Relaxed structures: P-4m2 AlGaAs2(001) [zincblende (100)] on Pbca PdS2(001)

2 cells of AlGaAs2(001) on 1 of PdS2(001), with [110] along [100]; the film is strained by −1.6% and −3.0% in the plane and +2.2% along its normal. The learned potential PET-MAD placed the film on the substrate, for up to three pairs of terminations. DFT then relaxed up to 6 Å on each side of the interface, with the rest of the substrate held and the rest of the film rigid, and the same atoms of each slab alone.

The interface (8 Al, 16 As, 8 Ga, 12 Pd and 24 S atoms), relaxed in r2SCAN+rVV10:
68
Lattice="5.4799 0 0 0 5.5589 0 0 0 57.6" pbc="T T F"
S 3.313 2.149 7.166
S 4.91 4.926 7.166
Pd 5.473 2.764 7.815
Pd 2.749 5.544 7.811
S 0.579 0.596 8.398
S 2.164 3.379 8.397
S 3.317 0.614 10.908
S 4.904 3.392 10.908
Pd 0 0 11.515
Pd 2.74 2.779 11.515
S 0.574 2.168 12.132
S 2.166 4.947 12.132
S 3.314 2.168 14.669
S 4.906 4.947 14.669
Pd 2.74 0 15.286
Pd 0 2.779 15.286
S 0.574 0.612 15.903
S 2.166 3.391 15.903
S 3.314 0.612 18.441
S 4.906 3.391 18.441
Pd 0 0 19.057
Pd 2.74 2.779 19.057
S 0.574 2.168 19.674
S 2.166 4.947 19.674
S 3.314 2.168 22.212
S 4.906 4.947 22.212
Pd 2.74 0.001 22.825
Pd 0 2.781 22.83
S 0.577 0.616 23.448
S 2.165 3.396 23.449
S 3.365 0.662 25.959
S 4.929 3.419 25.968
Pd 0.034 0.037 26.562
Pd 2.782 2.807 26.632
S 0.601 2.196 27.212
S 2.197 4.983 27.181
Ga 1.682 0.352 29.593
As 3.199 2.063 29.907
As 5.462 4.394 29.957
Al 1.596 3.208 31.439
Al 4.347 0.46 31.456
As 0.237 1.833 32.915
As 2.954 4.623 32.895
Ga 4.332 3.233 34.336
Ga 1.598 0.441 34.352
As 2.967 1.836 35.79
As 0.227 4.615 35.79
Al 4.337 0.445 37.241
Al 1.597 3.224 37.241
As 0.229 1.833 38.688
As 2.969 4.613 38.688
Ga 1.6 0.442 40.14
Ga 4.34 3.222 40.14
As 2.967 1.836 41.588
As 0.227 4.615 41.588
Al 4.337 0.445 43.039
Al 1.597 3.224 43.039
As 0.229 1.833 44.487
As 2.969 4.613 44.487
Ga 1.6 0.442 45.938
Ga 4.34 3.222 45.938
As 2.973 1.841 47.377
As 0.222 4.606 47.378
Al 4.338 0.446 48.852
Al 1.596 3.222 48.851
As 0.455 1.611 50.376
Ga 4.328 3.224 50.43
As 2.73 4.844 50.372

The strained slab of P-4m2 AlGaAs2(001) [zincblende (100)] alone (8 Al, 16 As and 8 Ga atoms), relaxed in r2SCAN+rVV10:
32
Lattice="5.4799 0 0 0 5.5589 0 0 0 33.6" pbc="T T F"
Ga 1.607 0.45 6.445
As 3.206 2.062 6.566
As 0.01 4.397 6.568
Al 4.348 0.451 8.107
Al 1.608 3.23 8.101
As 0.246 1.834 9.567
As 2.972 4.623 9.567
Ga 1.609 0.449 11.015
Ga 4.349 3.229 11.005
As 2.979 1.838 12.454
As 0.239 4.618 12.454
Al 4.35 0.447 13.904
Al 1.61 3.226 13.904
As 0.241 1.836 15.352
As 2.981 4.615 15.352
Ga 1.612 0.445 16.803
Ga 4.352 3.224 16.803
As 2.979 1.838 18.252
As 0.239 4.618 18.252
Al 4.35 0.447 19.702
Al 1.61 3.226 19.702
As 0.241 1.836 21.15
As 2.981 4.615 21.15
Ga 1.612 0.445 22.601
Ga 4.352 3.224 22.601
As 2.986 1.844 24.04
As 0.234 4.609 24.041
Al 4.351 0.448 25.515
Al 1.608 3.224 25.514
As 0.467 1.613 27.04
As 2.743 4.846 27.035
Ga 4.341 3.226 27.093
